Relaxed crystal structures

La3InB (Pm-3m), relaxed in r2SCAN:
{"group": "Pm-3m", "cell": {"a": 5.348}, "sites": [["La", "3c", 0, 0.5, 0.5], ["In", "1a", 0, 0, 0], ["B", "1b", 0.5, 0.5, 0.5]]}

LaAl2 (Fd-3m), relaxed in r2SCAN:
{"group": "Fd-3m", "origin": 2, "cell": {"a": 8.134}, "sites": [["La", "8a", 0.125, 0.125, 0.125], ["Al", "16d", 0.5, 0.5, 0.5]]}

La2YAl (P4/mmm), relaxed in r2SCAN:
{"group": "P4/mmm", "cell": {"a": 4.831, "c": 5.106}, "sites": [["La", "2e", 0, 0.5, 0.5], ["Y", "1c", 0.5, 0.5, 0], ["Al", "1a", 0, 0, 0]]}

La3Sc (Pm-3m), relaxed in r2SCAN:
{"group": "Pm-3m", "cell": {"a": 5.133}, "sites": [["La", "3c", 0, 0.5, 0.5], ["Sc", "1a", 0, 0, 0]]}

LaBeSi (P-6m2), relaxed in r2SCAN:
{"group": "P-6m2", "cell": {"a": 4.001, "c": 4.415}, "sites": [["La", "1a", 0, 0, 0], ["Be", "1d", "1/3", "2/3", 0.5], ["Si", "1f", "2/3", "1/3", 0.5]]}

LaGaAl (P-6m2), relaxed in r2SCAN:
{"group": "P-6m2", "cell": {"a": 4.358, "c": 4.505}, "sites": [["La", "1a", 0, 0, 0], ["Al", "1d", "1/3", "2/3", 0.5], ["Ga", "1f", "2/3", "1/3", 0.5]]}

LaBeSi (P-6m2), relaxed in PBE:
{"group": "P-6m2", "cell": {"a": 3.993, "c": 4.4}, "sites": [["La", "1a", 0, 0, 0], ["Be", "1d", "1/3", "2/3", 0.5], ["Si", "1f", "2/3", "1/3", 0.5]]}
